Relaxed structures from a DFT study of an O vacancy near the interface of amorphous SiO2 on amorphous InGaZnO4

They can include metastable forms and reference structures, such as a clean host or a free molecule. Learned potentials proposed many of the starting structures, and made any amorphous part.

A periodic cell (Ga20In20O149Si35Zn20, charge +2), relaxed in r2SCAN:
244
Lattice="11 0 0 0 11 0 0 0 26.3236" pbc="T T T"
O 6.896 4.535 0.038
Si 9.339 10.087 0.109
O 4.727 10.269 0.141
O 7.643 9.971 0.172
O 6.725 1.888 0.421
O 9.786 0.551 0.485
O 1.566 7.464 0.521
Zn 8.846 2.141 0.598
O 4.644 3.757 0.582
Zn 0.474 5.782 0.569
Ga 6.288 0.149 0.724
O 2.152 2.499 0.726
O 2.057 10.399 0.812
In 5.427 5.8 0.945
O 9.575 6.01 1.018
O 6.67 7.47 1.178
O 10.02 9.033 1.17
Zn 3.019 3.883 1.949
In 8.665 7.57 1.911
Ga 0.929 8.751 1.866
In 1.874 1.008 2.181
O 9.081 3.234 2.174
O 1.091 4.748 2.197
O 6.062 10.812 2.496
Zn 4.601 9.409 2.633
O 4.315 5.427 2.689
O 2.704 8.475 2.824
Ga 10.711 3.64 2.861
O 10.97 7.505 3.085
O 0.72 10.272 3.147
O 6.026 2.877 3.182
O 3.497 10.952 3.307
O 0.502 2.07 3.384
Zn 7.874 2.494 3.434
O 3.172 2.562 3.424
Zn 3.675 7.019 3.724
O 8.178 8.563 3.687
Ga 5.564 4.541 3.792
Zn 7.402 10.303 3.847
O 7.025 5.665 3.923
Zn 0.834 5.941 3.86
In 5.024 1.234 3.973
Ga 2.247 9.852 4.135
O 8.559 0.846 4.223
O 5.135 8.268 4.22
O 10.371 4.569 4.5
In 10.641 0.628 4.644
Zn 6.831 7.443 4.84
In 9.985 8.209 4.784
O 2.425 6.176 4.943
Ga 2.525 2.239 5.122
O 6.169 10.936 5.273
O 1.743 0.585 5.399
In 8.416 4.976 5.363
O 4.773 4.62 5.458
O 7.298 3.198 5.612
O 2.644 9.041 5.706
O 10.564 9.875 5.788
O 4.229 1.922 5.889
O 8.618 6.992 5.888
Zn 5.018 9.354 5.911
O 0.21 7.05 6.121
In 7.902 1.246 6.318
O 10.102 1.881 6.304
O 1.863 3.576 6.28
Zn 10.86 3.673 6.287
Ga 3.153 4.995 6.268
Ga 1.926 7.538 6.496
Ga 5.647 3.534 6.716
O 6.192 7.96 6.888
In 1.948 10.51 7.233
O 9.45 4.802 7.313
O 3.06 6.407 7.446
Ga 9.984 6.678 7.48
O 4.244 10.169 7.535
O 8.123 10.539 7.51
Ga 4.471 0.994 7.578
O 6.107 1.842 7.582
Zn 9.994 9.87 7.633
O 6.568 4.94 7.68
Ga 7.492 8.83 7.839
O 3.995 3.909 7.906
O 2.733 1.261 8.225
O 1.617 8.644 8.202
Zn 10.349 1.68 8.31
Zn 5.59 6.614 8.255
O 9.192 8.161 8.317
O 8.475 2.233 8.439
Ga 2.382 3.041 8.419
O 0.284 0.001 8.501
Ga 7.974 4.044 8.552
O 0.557 3.251 8.76
O 0.353 6.214 8.777
Ga 6.799 1.467 9.334
In 2.298 6.964 9.389
O 4.372 7.634 9.485
Ga 10.789 4.71 9.6
O 6.804 9.074 9.558
In 4.729 9.639 9.636
O 5.021 0.724 9.687
Zn 4.832 4.122 9.791
O 6.605 3.296 9.898
Zn 0.933 9.617 9.948
O 8.962 4.786 9.969
O 3.101 3.055 10.256
O 6.311 6.097 10.448
O 3.51 5.582 10.613
In 8.364 9.687 10.737
O 2.826 10.134 10.742
O 7.663 0.702 10.784
In 3.166 1.137 10.924
O 10.351 10.254 10.948
O 1.416 7.981 11.106
Ga 7.952 5.807 11.191
O 0.543 4.972 11.302
Ga 4.819 6.774 11.265
O 9.771 2.379 11.524
Zn 2.379 4.304 11.534
O 9.041 7.222 11.617
In 7.738 2.664 11.682
Ga 10.652 0.802 11.899
O 4.763 8.508 12.048
O 1.277 1.663 12.119
O 5.758 2.483 12.347
In 0.163 6.891 12.356
Zn 10.554 3.791 12.472
O 7.662 4.593 12.567
In 2.708 8.918 12.69
O 7.558 9.505 12.693
O 3.659 1.043 13.022
O 4.636 5.76 13.151
O 2.213 6.869 13.437
Zn 8.524 7.949 13.351
Ga 5.764 9.283 13.449
O 9.982 0.068 13.523
Si 5.138 1.527 13.525
O 2.485 4.208 13.486
Zn 7.973 0.206 13.609
O 5.995 0.156 13.73
O 10.231 5.47 13.653
O 10.358 8.343 13.739
In 5.993 4.191 13.813
O 1.371 10.057 13.779
Si 3.169 5.653 13.936
In 2.082 2.101 14.01
O 8.193 2.09 14.046
Si 10.847 9.822 14.21
O 6.803 7.793 14.349
O 10.79 3.103 14.429
O 4.17 9.17 14.54
O 5.015 2.576 14.732
Si 10.36 4.687 15.036
Si 9.305 2.511 15.121
O 6.6 5.296 15.447
O 3.506 5.668 15.535
Si 6.511 6.822 15.562
O 9.026 4.022 15.704
O 10.378 9.933 15.77
O 2.058 2.212 15.979
O 0.25 5.45 16.098
Si 4.039 9.755 16.072
O 9.732 1.451 16.23
O 2.779 10.725 16.302
O 5.422 10.532 16.352
O 7.92 10.677 16.605
Si 9.523 10.911 16.727
O 6.31 7.532 16.94
Si 2.481 1.133 17.089
O 4.601 3.827 17.069
Si 3.623 5.087 17.063
O 3.96 8.575 17.178
Si 6.53 0.164 17.321
O 6.364 1.776 17.374
O 2.164 4.765 17.679
Si 0.671 5.383 17.67
O 3.808 1.516 17.945
Si 5.047 2.556 17.948
O 4.333 6.174 18.036
Si 4.999 7.622 17.96
O 1.287 0.974 18.154
O 0.679 6.91 18.214
O 10.005 10.702 18.236
O 10.622 4.482 18.498
O 6.407 10.61 18.833
Si 10.995 0.695 19.061
O 10.105 2.022 19.311
O 5.666 8.15 19.325
O 5.405 3.07 19.441
O 2.638 8.065 19.636
Si 1.182 7.344 19.691
Si 10.367 3.532 19.796
Si 5.812 9.654 19.986
O 0.445 0.015 20.437
O 3.157 4.009 20.417
O 0.17 8.382 20.41
O 4.285 9.97 20.432
O 1.328 5.987 20.544
O 0.695 3.474 20.699
Si 4.732 3.831 20.689
O 9.134 4.084 20.705
O 5.307 5.337 20.89
Si 3.321 8.774 20.942
Si 1.806 4.551 21.096
Si 0.609 9.676 21.312
O 6.696 9.754 21.315
O 4.072 7.609 21.782
O 2.138 9.447 21.798
O 4.957 2.984 22.041
Si 5.049 6.365 22.114
Si 8.829 3.938 22.293
O 7.539 3.008 22.534
O 6.501 6.949 22.458
O 10.755 9.832 22.643
O 1.965 4.713 22.684
Si 6.714 10.35 22.846
O 6.045 0.819 22.918
O 8.907 8.022 22.881
Si 6.107 2.418 23.021
O 10.169 3.389 23.008
O 8.554 5.382 23.035
O 8.289 10.585 23.17
Si 7.875 6.853 23.256
O 4.417 5.516 23.367
Si 9.42 9.471 23.427
Si 2.953 5.023 23.911
O 6.025 9.354 23.891
O 5.787 2.899 24.537
Si 10.575 3.404 24.582
O 2.391 6.305 24.743
O 0.739 2.31 24.822
O 2.98 3.651 24.785
O 7.6 6.895 24.865
O 9.751 9.448 24.999
O 2.846 9.055 25.086
O 2.996 0.887 25.152
O 10.915 4.893 25.183
O 9.133 3.143 25.323
Si 2.247 2.335 25.431
In 8.724 5.236 25.666
Si 2.772 7.545 25.718
In 6.204 8.425 25.667
Si 3.141 10.439 25.918
Si 5.952 3.21 26.113
O 4.325 7.265 26.209

A periodic cell (Ga20In20O149Si35Zn20, charge +2), relaxed in r2SCAN:
244
Lattice="11 0 0 0 11 0 0 0 26.3236" pbc="T T T"
Si 9.354 10.102 0.112
O 4.771 10.287 0.075
O 7.661 9.982 0.189
O 6.744 1.9 0.393
O 9.805 0.565 0.479
O 1.581 7.483 0.519
Zn 8.862 2.155 0.575
O 4.675 3.765 0.559
Zn 0.493 5.793 0.551
Ga 6.3 0.166 0.722
O 2.193 2.516 0.733
O 2.12 10.428 0.831
In 5.431 5.804 0.926
O 9.592 6.034 0.991
O 6.669 7.476 1.151
O 10.039 9.047 1.172
In 8.661 7.579 1.879
Ga 0.933 8.745 1.883
Zn 3.026 3.887 1.973
O 9.07 3.27 2.139
In 1.913 1.022 2.197
O 1.095 4.754 2.179
O 6.05 10.807 2.49
O 4.302 5.426 2.679
Zn 4.62 9.402 2.683
Ga 10.709 3.64 2.826
O 2.725 8.473 2.833
O 10.98 7.521 3.108
O 5.989 2.863 3.167
O 0.734 10.262 3.167
O 0.481 2.056 3.332
Zn 7.855 2.537 3.398
O 3.512 10.949 3.366
O 3.149 2.557 3.472
Zn 3.667 7.007 3.746
O 8.159 8.543 3.651
Ga 5.543 4.528 3.786
Zn 0.831 5.939 3.841
Zn 7.453 10.31 3.79
O 6.996 5.654 3.909
In 5.04 1.226 4.027
O 8.559 0.885 4.151
Ga 2.257 9.837 4.151
O 5.122 8.256 4.275
O 10.372 4.58 4.457
In 10.638 0.622 4.607
Zn 6.84 7.441 4.835
In 9.952 8.197 4.799
O 2.404 6.157 4.958
Ga 2.519 2.199 5.179
In 8.404 4.963 5.341
O 6.246 10.914 5.263
O 1.697 0.56 5.454
O 4.754 4.565 5.459
O 7.313 3.174 5.557
O 2.549 9.028 5.729
O 10.128 9.963 5.774
O 4.202 1.858 5.947
O 8.585 6.967 5.869
Zn 5.09 9.379 5.949
Zn 10.862 3.696 6.222
O 0.184 7.074 6.157
In 7.949 1.207 6.253
O 10.137 1.893 6.257
O 1.858 3.56 6.325
Ga 3.139 4.968 6.264
Ga 1.914 7.513 6.532
Ga 5.665 3.489 6.711
O 6.193 7.982 6.948
O 9.463 4.774 7.259
In 2.014 10.497 7.302
O 3.118 6.396 7.446
O 6.164 1.806 7.505
Ga 9.959 6.646 7.502
O 4.212 10.146 7.532
Ga 4.523 0.965 7.685
O 6.564 4.9 7.659
Zn 9.899 9.927 7.685
O 7.893 10.643 7.807
O 4.039 3.921 7.955
Zn 5.334 6.541 8.041
Ga 7.443 8.792 8.027
O 1.586 8.611 8.217
Zn 10.479 1.735 8.264
O 9.189 8.178 8.289
O 2.768 1.295 8.372
O 8.593 2.182 8.375
Ga 2.445 3.111 8.53
Ga 7.975 3.957 8.51
O 0.288 10.99 8.46
O 0.317 6.181 8.826
O 0.627 3.271 8.935
Ga 7.054 1.108 9.109
In 2.215 7.004 9.45
O 4.366 7.537 9.483
O 5.131 0.611 9.6
Ga 10.759 4.716 9.734
In 4.779 9.537 9.737
O 6.709 3.062 9.783
Zn 5.014 4.008 9.836
O 6.836 8.873 9.769
O 8.908 4.854 9.868
Zn 0.876 9.637 9.985
O 3.231 3.136 10.368
O 6.078 5.706 10.555
O 2.806 10.098 10.634
O 7.704 0.459 10.733
In 3.138 1.115 10.769
O 3.133 5.729 10.822
In 8.422 9.462 11.037
O 10.375 10.313 11.016
Ga 7.831 5.746 11.123
O 1.314 8.035 11.193
Ga 4.683 6.686 11.266
In 7.726 2.399 11.5
O 9.771 2.398 11.521
O 0.293 4.979 11.541
Zn 2.17 4.239 11.627
O 8.82 7.226 11.627
Ga 10.709 0.886 11.957
O 4.73 8.488 12.01
O 1.369 1.75 12.122
O 5.809 2.336 12.335
O 7.829 4.379 12.43
In 0.127 6.937 12.489
Zn 9.898 4.01 12.57
In 2.696 9.016 12.677
O 3.688 0.73 12.804
O 7.632 9.375 13.013
O 4.682 5.656 13.052
Si 5.075 1.318 13.403
O 2.259 6.923 13.543
Ga 5.766 9.139 13.489
O 9.941 0.18 13.557
O 2.495 4.281 13.636
Zn 8.429 7.617 13.595
In 6.091 3.933 13.716
O 10.275 8.446 13.687
O 1.327 10.13 13.743
O 6 0.058 13.768
Zn 7.961 0.169 13.906
Si 3.261 5.703 13.873
O 9.69 5.861 13.894
In 2.354 2.107 13.984
O 6.432 7.497 14.24
Si 10.804 9.898 14.183
O 8.005 2.155 14.264
O 10.465 3.433 14.418
O 4.628 2.412 14.516
O 4.116 9.171 14.536
Si 10.003 4.917 15.166
Si 9.172 2.652 15.258
O 6.572 5.075 15.266
Si 5.888 6.479 15.372
O 4.03 5.941 15.476
O 10.39 10 15.765
O 1.874 2.124 15.91
O 8.866 4.091 16.003
O 0.006 5.688 16.12
Si 4.016 9.73 16.073
O 9.775 1.544 16.242
O 2.778 10.72 16.308
O 5.42 10.47 16.372
O 7.923 10.787 16.475
Si 9.536 10.998 16.697
O 6.099 7.209 16.782
Si 2.407 1.129 17.049
O 4.594 3.882 16.974
Si 3.694 5.19 17.031
O 2.14 4.904 17.24
O 3.924 8.554 17.183
Si 6.532 0.194 17.26
O 6.293 1.8 17.267
Si 0.661 5.501 17.583
O 3.733 1.61 17.869
Si 5.005 2.598 17.876
Si 4.994 7.592 17.92
O 1.27 0.934 18.17
O 4.214 6.191 18.174
O 0.77 6.975 18.227
O 9.93 10.764 18.229
O 10.762 4.523 18.492
O 6.511 10.678 18.791
Si 10.955 0.718 19.063
O 5.781 8.194 19.191
O 10.119 2.085 19.291
O 5.401 3.129 19.352
Si 1.258 7.377 19.713
O 2.704 8.105 19.651
Si 10.424 3.584 19.779
Si 5.911 9.674 19.908
O 3.175 4.013 20.362
O 0.248 8.404 20.444
O 4.385 9.995 20.36
O 0.363 0.042 20.455
O 1.393 6.007 20.542
Si 4.755 3.863 20.637
O 0.731 3.487 20.709
O 9.198 4.159 20.686
O 5.298 5.376 20.864
Si 3.397 8.845 20.925
Si 1.848 4.562 21.086
Si 0.662 9.72 21.323
O 6.777 9.754 21.253
O 2.223 9.578 21.746
O 4.139 7.681 21.782
O 5.011 3.002 21.976
Si 5.082 6.403 22.099
Si 8.88 3.979 22.272
O 6.552 6.95 22.421
O 7.581 3.054 22.491
O 2.026 4.715 22.67
O 10.86 9.813 22.695
O 6.121 0.838 22.841
Si 6.797 10.367 22.782
O 8.954 8.044 22.862
Si 6.157 2.437 22.969
O 10.208 3.411 22.993
O 8.605 5.411 23.04
O 8.375 10.613 23.096
Si 7.915 6.883 23.241
O 4.449 5.561 23.359
Si 9.478 9.486 23.416
O 6.123 9.376 23.842
Si 2.99 5.054 23.907
O 5.818 2.897 24.491
Si 10.605 3.426 24.569
O 2.405 6.336 24.724
O 0.774 2.341 24.825
O 3.011 3.686 24.789
O 7.625 6.929 24.846
O 9.75 9.463 24.999
O 3.021 0.916 25.146
O 2.851 9.084 25.082
O 10.94 4.917 25.165
O 9.162 3.16 25.304
Si 2.281 2.366 25.436
In 8.743 5.255 25.637
In 6.217 8.455 25.64
Si 2.783 7.571 25.71
Si 3.172 10.467 25.909
Si 5.976 3.221 26.071
O 4.337 7.285 26.192
O 6.91 4.554 26.31

A periodic cell (Ga20In20O149Si35Zn20, charge +1, net moment 1 μB), relaxed in r2SCAN:
244
Lattice="11 0 0 0 11 0 0 0 26.3236" pbc="T T T"
Si 9.325 10.1 0.122
O 4.745 10.3 0.087
O 7.632 9.988 0.184
O 6.727 1.911 0.401
O 9.773 0.568 0.474
O 1.555 7.486 0.515
Zn 8.841 2.165 0.612
O 4.648 3.768 0.576
Zn 0.463 5.793 0.581
Ga 6.284 0.176 0.724
O 2.159 2.523 0.726
O 2.085 10.438 0.806
In 5.415 5.815 0.927
O 9.559 6.027 1.006
O 6.665 7.478 1.156
O 10.008 9.049 1.185
In 8.653 7.577 1.918
Ga 0.919 8.741 1.891
Zn 3.01 3.895 1.966
In 1.884 1.022 2.186
O 9.053 3.242 2.195
O 1.074 4.752 2.201
O 6.061 10.816 2.489
O 4.309 5.429 2.678
Zn 4.611 9.408 2.652
O 2.702 8.476 2.821
Ga 10.695 3.636 2.866
O 10.962 7.497 3.095
O 0.729 10.27 3.14
O 6.017 2.872 3.166
O 3.507 10.953 3.304
O 0.476 2.053 3.357
O 3.159 2.561 3.436
Zn 7.87 2.5 3.489
Zn 3.668 7.018 3.727
O 8.178 8.564 3.692
Ga 5.56 4.536 3.781
Zn 7.403 10.304 3.85
O 7.021 5.657 3.919
Zn 0.816 5.928 3.893
In 5.027 1.236 3.984
Ga 2.253 9.861 4.137
O 8.567 0.832 4.239
O 5.137 8.256 4.21
O 10.36 4.56 4.5
In 10.651 0.615 4.65
Zn 6.834 7.437 4.843
In 9.982 8.192 4.808
O 2.428 6.168 4.947
Ga 2.544 2.236 5.152
O 6.159 10.924 5.262
O 1.763 0.577 5.391
O 4.772 4.601 5.448
In 8.399 4.965 5.38
O 7.305 3.161 5.581
O 2.666 9.034 5.693
O 10.601 9.854 5.791
O 4.252 1.924 5.912
O 8.615 6.979 5.881
Zn 5.024 9.36 5.912
O 0.23 7.015 6.129
In 7.927 1.224 6.348
O 10.13 1.86 6.311
O 1.855 3.585 6.256
Zn 10.862 3.661 6.293
Ga 3.155 4.975 6.271
Ga 1.95 7.534 6.494
Ga 5.634 3.493 6.708
O 6.183 7.947 6.861
In 1.97 10.497 7.237
O 9.452 4.774 7.292
O 3.178 6.435 7.416
Ga 10.018 6.626 7.505
O 4.242 10.15 7.547
O 8.13 10.467 7.466
Ga 4.49 0.973 7.635
O 6.129 1.818 7.589
Zn 10.004 9.836 7.645
O 6.548 4.909 7.654
O 3.989 3.923 7.914
Ga 7.502 8.761 7.858
Zn 5.359 6.58 8.063
O 2.739 1.266 8.216
O 1.616 8.609 8.172
Zn 10.38 1.67 8.331
O 9.216 8.112 8.307
O 8.495 2.209 8.418
Ga 2.417 3.039 8.499
O 0.307 10.977 8.484
Ga 7.954 4.024 8.565
O 0.582 3.235 8.802
O 0.394 6.132 8.778
Ga 6.829 1.442 9.355
In 2.284 6.972 9.397
O 4.375 7.606 9.486
O 6.826 9.028 9.572
O 5.038 0.698 9.672
Ga 10.777 4.667 9.668
In 4.759 9.603 9.67
Zn 4.899 4.159 9.845
O 6.651 3.257 9.908
O 8.942 4.861 9.915
Zn 0.939 9.648 9.976
O 3.176 3.048 10.287
O 6.214 5.925 10.514
O 3.406 5.596 10.615
O 2.865 10.101 10.738
O 7.671 0.654 10.796
In 8.359 9.618 10.812
O 10.32 10.276 10.893
In 3.189 1.114 10.969
O 1.378 8.001 11.098
Ga 7.907 5.779 11.197
Ga 4.768 6.73 11.286
O 9.775 2.454 11.43
O 0.476 4.954 11.381
Zn 2.334 4.264 11.54
O 8.967 7.238 11.607
Ga 10.602 0.848 11.842
In 7.738 2.593 11.758
O 1.298 1.551 11.979
O 4.772 8.471 12.052
O 5.719 2.466 12.335
In 0.143 6.892 12.351
Zn 10.452 3.837 12.616
O 7.681 4.563 12.583
In 2.709 8.909 12.703
O 7.553 9.461 12.762
O 3.621 1.069 13.071
O 4.596 5.721 13.101
O 9.95 0.019 13.447
O 2.185 6.845 13.405
Zn 8.515 7.893 13.41
Si 5.119 1.517 13.544
O 2.473 4.166 13.477
Ga 5.775 9.217 13.485
O 5.967 0.129 13.675
Zn 7.944 0.179 13.708
O 10.086 5.546 13.7
O 10.365 8.332 13.726
In 5.964 4.189 13.801
O 1.371 10.06 13.787
Si 3.139 5.619 13.904
In 1.917 2.048 13.976
O 8.239 2.072 14.017
O 10.863 2.736 14.146
Si 10.835 9.826 14.177
O 6.852 7.722 14.451
O 4.159 9.164 14.518
O 5.106 2.547 14.766
Si 9.487 2.491 14.982
Si 9.69 5.381 15.241
O 6.562 5.183 15.483
O 3.485 5.667 15.49
O 9.107 3.95 15.635
Si 6.985 6.669 15.659
O 10.357 9.944 15.738
O 2.114 2.001 15.952
Si 4.102 9.684 16.076
O 9.794 1.483 16.196
O 10.861 5.852 16.212
O 5.412 10.6 16.279
O 2.779 10.502 16.474
O 7.914 10.765 16.5
Si 9.525 10.963 16.678
Si 3.557 5.124 17.021
Si 2.487 0.984 17.118
O 4.366 3.75 17.073
O 6.657 7.3 17.083
O 4.271 8.451 17.097
Si 6.527 0.201 17.261
O 6.319 1.802 17.393
O 2.022 4.992 17.546
Si 0.522 5.581 17.673
Si 4.961 2.534 17.939
Si 5.249 7.481 17.925
O 3.8 1.409 17.99
O 4.415 6.108 17.999
O 1.285 0.898 18.193
O 9.945 10.741 18.211
O 0.559 7.056 18.327
O 10.565 4.585 18.511
O 6.467 10.545 18.74
Si 10.948 0.711 19.05
O 10.109 2.082 19.253
O 5.761 8.081 19.339
O 5.356 3.107 19.408
O 2.611 8.125 19.64
Si 10.344 3.583 19.769
Si 1.159 7.417 19.771
Si 5.881 9.616 19.92
O 4.355 9.971 20.343
O 3.126 4.041 20.399
O 0.315 0.069 20.476
O 0.177 8.433 20.549
O 1.335 6.042 20.586
O 0.665 3.528 20.685
Si 4.705 3.868 20.662
O 9.109 4.1 20.701
O 5.273 5.377 20.87
Si 3.344 8.845 20.904
Si 1.787 4.586 21.095
O 6.742 9.775 21.266
Si 0.628 9.768 21.368
O 2.199 9.61 21.748
O 4.068 7.673 21.773
O 4.949 3.02 22.015
Si 5.036 6.415 22.091
Si 8.823 3.972 22.291
O 6.503 6.972 22.43
O 7.526 3.057 22.547
O 1.957 4.711 22.687
O 10.833 9.876 22.746
Si 6.753 10.377 22.794
O 6.067 0.842 22.857
O 8.92 8.065 22.859
Si 6.094 2.44 22.995
O 10.158 3.418 23.012
O 8.565 5.426 23.023
O 8.329 10.626 23.122
Si 7.879 6.899 23.232
O 4.402 5.566 23.347
Si 9.442 9.505 23.431
Si 2.946 5.06 23.902
O 6.081 9.382 23.853
O 5.754 2.886 24.519
Si 10.575 3.436 24.583
O 2.379 6.347 24.723
O 0.747 2.35 24.819
O 2.982 3.698 24.794
O 7.6 6.938 24.841
O 9.71 9.447 25.014
O 3.001 0.926 25.135
O 2.839 9.088 25.077
O 10.914 4.929 25.174
O 9.142 3.171 25.338
Si 2.254 2.373 25.431
In 8.716 5.272 25.642
In 6.203 8.461 25.648
Si 2.761 7.578 25.71
Si 3.15 10.476 25.902
Si 5.945 3.224 26.088
O 4.316 7.292 26.196
O 6.878 4.563 26.3

A periodic cell (Ga20In20O149Si35Zn20), relaxed in r2SCAN:
244
Lattice="11 0 0 0 11 0 0 0 26.3236" pbc="T T T"
O 4.773 10.313 0.037
Si 9.329 10.099 0.115
O 7.637 9.986 0.189
O 6.733 1.909 0.399
O 9.776 0.57 0.456
O 1.56 7.492 0.518
Zn 8.847 2.167 0.611
O 4.656 3.765 0.565
Zn 0.462 5.796 0.584
Ga 6.289 0.174 0.73
O 2.174 2.528 0.724
O 2.128 10.457 0.809
In 5.415 5.811 0.926
O 9.557 6.036 0.992
O 6.664 7.476 1.142
O 10.015 9.048 1.175
In 8.649 7.582 1.908
Ga 0.923 8.727 1.912
Zn 3.003 3.896 1.979
In 1.9 1.023 2.195
O 9.039 3.248 2.192
O 1.062 4.746 2.197
O 6.055 10.794 2.491
O 4.304 5.418 2.674
Zn 4.618 9.39 2.71
O 2.711 8.468 2.838
Ga 10.685 3.628 2.867
O 10.958 7.487 3.097
O 0.74 10.263 3.132
O 5.999 2.853 3.165
O 0.448 2.03 3.326
O 3.513 10.942 3.332
O 3.138 2.552 3.445
Zn 7.859 2.503 3.49
Zn 3.661 7 3.75
O 8.168 8.56 3.677
Ga 5.55 4.52 3.788
O 7.013 5.635 3.912
Zn 0.803 5.916 3.907
Zn 7.405 10.298 3.866
In 5.036 1.216 4.011
O 8.559 0.834 4.237
Ga 2.245 9.859 4.16
O 5.136 8.225 4.256
O 10.356 4.545 4.503
In 10.645 0.615 4.654
In 9.958 8.178 4.81
O 2.418 6.145 4.942
Zn 6.831 7.413 4.867
Ga 2.556 2.224 5.176
O 6.16 10.891 5.278
O 1.756 0.568 5.394
In 8.391 4.955 5.391
O 4.762 4.59 5.453
O 7.294 3.153 5.571
O 2.651 9.015 5.71
O 10.599 9.843 5.767
O 4.26 1.905 5.917
O 8.578 6.974 5.858
Zn 5.031 9.318 5.971
O 0.192 6.998 6.126
O 10.122 1.866 6.311
O 1.861 3.57 6.281
Zn 10.867 3.666 6.318
Ga 3.155 4.987 6.296
In 7.933 1.24 6.359
Ga 1.899 7.532 6.52
Ga 5.634 3.506 6.73
O 6.203 7.937 6.943
O 9.455 4.776 7.285
In 1.991 10.49 7.256
O 8.181 10.487 7.449
O 3.023 6.397 7.454
Ga 10.024 6.611 7.542
O 6.138 1.824 7.602
O 6.601 4.909 7.642
Zn 10.049 9.82 7.641
O 4.244 10.148 7.572
Ga 4.502 0.971 7.66
O 4.004 3.906 7.91
Ga 7.523 8.816 7.871
O 2.741 1.27 8.197
O 1.567 8.619 8.184
Zn 10.372 1.666 8.342
O 9.223 8.116 8.29
O 8.496 2.221 8.441
Zn 5.656 6.602 8.357
Ga 2.395 3.038 8.471
O 0.318 10.994 8.473
Ga 7.966 4.026 8.589
O 0.563 3.246 8.793
O 0.368 6.134 8.818
Ga 6.82 1.469 9.391
In 2.278 6.972 9.414
O 4.349 7.628 9.5
O 6.845 9.086 9.582
O 5.033 0.716 9.682
Ga 10.776 4.659 9.718
In 4.769 9.611 9.727
Zn 4.836 4.107 9.846
O 6.621 3.294 9.915
O 8.94 4.901 9.915
Zn 0.931 9.661 10.008
O 3.132 3.038 10.266
O 6.264 6.079 10.4
O 3.449 5.561 10.592
O 7.683 0.697 10.82
O 2.867 10.113 10.751
In 8.375 9.639 10.864
O 10.32 10.358 10.872
In 3.169 1.124 10.993
O 1.382 8.011 11.11
Ga 7.919 5.851 11.191
Ga 4.772 6.725 11.304
O 0.487 4.975 11.409
O 9.77 2.555 11.45
Zn 2.328 4.261 11.542
O 8.969 7.318 11.586
Ga 10.581 0.931 11.841
In 7.727 2.64 11.796
O 1.29 1.596 11.972
O 4.803 8.477 12.057
O 5.707 2.485 12.355
In 0.154 6.913 12.399
O 7.608 4.632 12.546
Zn 10.408 3.94 12.7
In 2.736 8.934 12.729
O 7.587 9.493 12.794
O 3.607 1.087 13.076
O 4.591 5.725 13.058
O 9.954 0.076 13.43
O 2.198 6.865 13.395
Zn 8.539 7.901 13.449
O 2.482 4.174 13.473
Ga 5.824 9.157 13.539
Si 5.114 1.512 13.553
O 5.952 0.119 13.662
Zn 7.929 0.211 13.742
O 10.016 5.632 13.707
O 10.389 8.401 13.713
O 1.39 10.124 13.772
In 5.959 4.202 13.873
Si 3.147 5.632 13.889
In 1.895 2.063 13.982
O 8.235 2.11 14.011
O 10.858 2.764 14.16
Si 10.85 9.895 14.158
O 6.888 7.724 14.466
O 4.158 9.162 14.515
O 5.101 2.525 14.788
Si 9.469 2.575 14.995
Si 9.48 5.564 15.271
O 6.383 5.269 15.505
O 3.479 5.676 15.467
O 9.046 4.024 15.582
Si 7.242 6.594 15.638
O 10.384 10.03 15.722
O 2.098 1.904 15.951
Si 4.134 9.653 16.081
O 9.761 1.559 16.215
O 10.803 5.857 16.178
O 5.399 10.64 16.251
O 7.91 10.806 16.444
O 2.792 10.414 16.538
Si 9.518 0.024 16.655
Si 3.579 5.156 17.003
Si 2.488 0.916 17.131
O 4.292 3.727 17.073
O 6.837 7.256 17.077
O 4.418 8.42 17.064
Si 6.526 0.219 17.228
O 6.308 1.816 17.388
O 2.034 5.088 17.53
Si 0.497 5.607 17.606
Si 4.933 2.527 17.921
Si 5.416 7.428 17.855
O 3.798 1.376 17.992
O 4.51 6.092 17.958
O 1.29 0.848 18.217
O 9.91 10.77 18.193
O 0.496 7.066 18.314
O 10.595 4.579 18.485
O 6.496 10.536 18.698
Si 10.931 0.705 19.047
O 10.119 2.09 19.251
O 5.849 8.048 19.304
O 5.335 3.097 19.394
O 2.588 8.111 19.586
Si 10.363 3.597 19.745
Si 1.132 7.413 19.738
Si 5.915 9.584 19.863
O 4.377 9.93 20.26
O 3.134 4.069 20.413
O 0.266 0.064 20.485
O 0.17 8.433 20.54
O 1.32 6.054 20.58
O 0.673 3.532 20.68
Si 4.711 3.866 20.65
O 9.129 4.115 20.687
Si 3.348 8.829 20.83
O 5.308 5.362 20.861
Si 1.782 4.604 21.088
O 6.745 9.778 21.232
Si 0.636 9.762 21.352
O 4.067 7.661 21.714
O 2.22 9.62 21.683
O 4.958 3.015 22.006
Si 5.041 6.416 22.059
Si 8.834 3.979 22.271
O 6.501 6.981 22.42
O 7.538 3.06 22.528
O 1.941 4.729 22.686
O 6.093 0.84 22.842
O 8.93 8.059 22.848
O 10.874 9.844 22.756
Si 6.779 10.375 22.756
Si 6.109 2.439 22.979
O 10.162 3.428 23.007
O 8.562 5.428 23.012
O 8.362 10.624 23.069
Si 7.877 6.903 23.219
O 4.394 5.579 23.32
Si 9.461 9.499 23.413
O 6.126 9.381 23.83
Si 2.943 5.075 23.889
O 5.773 2.882 24.507
Si 10.581 3.446 24.577
O 2.382 6.361 24.719
O 0.756 2.364 24.817
O 2.987 3.714 24.785
O 7.599 6.941 24.828
O 9.7 9.449 25.002
O 3.009 0.941 25.121
O 2.843 9.099 25.076
O 10.916 4.94 25.168
O 9.151 3.176 25.336
Si 2.265 2.387 25.428
In 8.716 5.278 25.628
In 6.204 8.47 25.635
Si 2.764 7.588 25.709
Si 3.169 10.492 25.89
Si 5.954 3.222 26.078
O 4.318 7.297 26.192
O 6.883 4.563 26.291
